Relaxed structures: Fm-3m Au(100) on P213 RuSi(100)

5 cells of Au(100) on 2 of RuSi(100), with [031] along [011]; the film is strained by +2.3% and +2.3% in the plane and −4.3% along its normal. The learned potential PET-MAD placed the film on the substrate, for up to three pairs of terminations. DFT then relaxed up to 6 Å on each side of the interface, with the rest of the substrate held and the rest of the film rigid, and the same atoms of each slab alone.

The strained slab of Fm-3m Au(100) alone (Au30), relaxed in r2SCAN+rVV10:
30
Lattice="4.7012 4.7012 0 -4.7012 4.7012 0 0 0 23.04" pbc="T T F"
Au -0.948 2.767 6.591
Au 1.877 3.703 6.593
Au -1.888 5.588 6.591
Au 0.931 6.531 6.592
Au -0.008 9.351 6.592
Au 0.93 1.824 8.544
Au -2.829 3.706 8.543
Au -0.01 4.644 8.54
Au 2.808 5.587 8.541
Au -0.949 7.466 8.544
Au -0.951 2.765 10.531
Au 1.869 3.707 10.53
Au -1.891 5.586 10.532
Au 0.929 6.525 10.531
Au -0.011 9.347 10.53
Au 0.929 1.825 12.511
Au -2.832 3.705 12.511
Au -0.011 4.645 12.511
Au 2.809 5.586 12.511
Au -0.952 7.466 12.511
Au -0.956 2.765 14.499
Au 1.865 3.705 14.499
Au -1.896 5.585 14.499
Au 0.925 6.526 14.499
Au -0.015 9.346 14.499
Au 0.925 1.827 16.449
Au -2.836 3.708 16.449
Au -0.015 4.648 16.449
Au 2.805 5.588 16.449
Au -0.956 7.469 16.449
